Relaxed structures from a DFT study of N on O's site in amorphous InGaZnO4

They can include metastable forms and reference structures, such as a clean host or a free molecule. Learned potentials proposed many of the starting structures, and made any amorphous part.

A periodic cell (Ga24In24NO95Zn24, charge -1), relaxed in HSE06:
168
Lattice="12.8387 0 0 0 12.8387 0 0 0 12.8387" pbc="T T T"
O 2.459 6.088 0.128
O 12.665 9.35 0.129
In 12.668 12.623 0.174
O 6.658 3.746 0.415
O 9.853 6.549 0.415
In 6.555 12.226 0.381
O 9.927 9.71 0.518
O 7.116 10.012 0.546
Zn 3.082 10.577 0.49
Zn 11.372 2.806 0.591
In 0.835 7.661 0.721
In 8.527 8.19 0.676
Zn 9.397 11.562 0.849
In 1.622 2.39 0.856
Ga 5.216 2.749 0.907
O 2.773 8.552 0.959
O 5.001 6.14 1.09
O 5.428 0.971 1.151
O 1.525 11.678 1.309
Zn 8.393 3.619 1.441
O 4.794 11.169 1.421
O 11.211 11.934 1.539
O 12.606 1.551 1.566
Ga 3.423 5.235 1.6
Zn 11.62 9.999 1.672
O 7.985 12.323 1.944
Zn 10.897 5.981 1.96
O 10.512 4.011 2.062
O 1.925 4.059 2.123
O 12.774 6.664 2.331
Zn 4.241 12.781 2.319
O 2.638 1.247 2.394
O 4.589 3.652 2.474
In 6.246 9.91 2.469
O 7.681 8.223 2.589
Zn 6.109 6.731 2.681
O 7.543 2.374 2.817
O 7.613 5.228 2.797
Ga 3.146 8.154 2.8
Ga 1.708 12.482 2.946
Zn 11.674 0.409 2.958
O 2.864 6.329 3.057
O 4.916 8.427 3.144
Ga 8.291 0.764 3.22
O 11.333 9.307 3.432
O 1.741 9.079 3.45
O 10.116 1.396 3.593
O 10.098 6.659 3.577
In 2.972 2.866 3.659
Ga 10.634 3.194 3.694
In 6.312 3.825 3.689
In 0.769 5.27 3.676
Zn 9.397 8.442 3.692
Zn 0.033 8.177 3.81
O 3.216 11.958 3.946
O 0.34 12.816 4.044
Ga 8.766 5.644 4.192
O 12.326 3.65 4.298
O 5.398 5.725 4.324
O 6.139 10.555 4.407
O 9.323 3.946 4.773
O 8.16 12.714 4.805
O 2.302 4.419 4.865
Ga 3.603 5.795 4.941
O 4.286 1.99 4.957
Zn 2.142 10.226 4.954
O 0.066 6.737 5.102
Zn 5.081 8.995 5.156
O 9.206 9.415 5.284
Zn 4.114 0.076 5.42
O 3.458 7.525 5.473
In 11.155 10.061 5.485
Zn 9.741 0.648 5.742
O 6.676 3.686 5.73
Ga 7.046 11.512 5.664
O 8.172 6.277 5.806
O 10.951 12.09 5.762
N 0.494 10.308 5.978
O 3.689 10.035 6.226
In 0.108 12.376 6.166
In 12.524 3.175 6.305
Ga 8.417 3.305 6.266
In 6.158 6.105 6.398
O 5.827 12.785 6.405
O 10.667 2.362 6.526
O 6.186 8.177 6.519
O 0.679 1.439 6.695
In 4.78 3.064 6.651
O 4.253 5.069 6.651
Zn 8.08 8.759 6.668
Ga 12.364 7.062 6.791
O 8.391 1.554 7.005
O 2.864 12.718 7.007
O 11.469 8.723 7.206
O 7.408 10.604 7.244
In 3.059 8.167 7.349
Zn 9.258 6.042 7.441
O 0.482 4.596 7.48
Ga 6.805 0.865 7.672
O 11.17 5.975 7.693
O 1.009 7.722 7.728
Ga 3.342 11.115 7.678
O 3.077 2.747 7.842
Ga 2.047 1.266 7.891
O 8.677 4.196 7.864
Ga 0.306 9.801 7.866
O 5.984 2.435 8.189
O 8.82 7.748 8.303
Zn 6.019 9.714 8.284
O 12.47 11.53 8.278
In 2.322 4.595 8.351
In 9.964 2.242 8.49
O 2.175 9.929 8.513
O 6.222 5.885 8.568
O 3.035 6.434 8.769
O 4.593 8.477 8.855
Zn 10.504 8.723 8.93
Ga 11.932 4.929 9.022
O 4.595 11.148 8.995
O 11.829 3.067 9.215
O 7.092 0.061 9.269
In 6.975 3.94 9.32
Ga 4.764 6.689 9.353
O 10.193 0.422 9.522
O 1.371 0.792 9.528
Ga 1.047 7.571 9.623
Ga 11.339 11.83 9.635
O 12.645 8.992 9.714
O 0.576 5.796 9.793
O 10.004 10.497 9.822
Zn 5.331 12.627 10.044
O 8.646 2.687 10.087
O 7.15 9.412 10.085
In 8.114 11.346 10.116
In 8.062 7.42 10.205
Zn 3.552 9.785 10.181
O 2.234 3.657 10.365
O 10.726 5.219 10.506
O 3.988 1.031 10.664
In 0.165 2.147 10.689
O 5.351 3.875 10.671
O 7.767 5.38 10.807
Ga 2.429 0.067 10.905
O 10.083 8.01 10.856
Ga 3.857 2.896 10.953
O 2.081 8.195 11.036
O 4.629 6.536 11.159
Zn 0.769 9.986 11.238
Zn 9.274 4.2 11.258
O 12.126 11.4 11.307
In 9.484 1.264 11.412
O 2.45 11.133 11.365
O 6.121 11.448 11.386
Zn 10.908 9.717 11.645
In 1.216 5.088 11.653
Ga 10.891 6.589 11.714
Ga 6.242 9.49 11.784
O 11.508 1.262 11.876
O 4.445 9.226 11.891
O 8.588 12.368 12.023
O 1.423 0.966 12.14
O 7.083 7.654 12.102
In 6.081 5.437 12.174
Ga 3.527 7.604 12.217
O 12.603 6.487 12.276
O 0.226 3.468 12.398
O 9.48 2.942 12.74
O 3.608 3.081 12.819
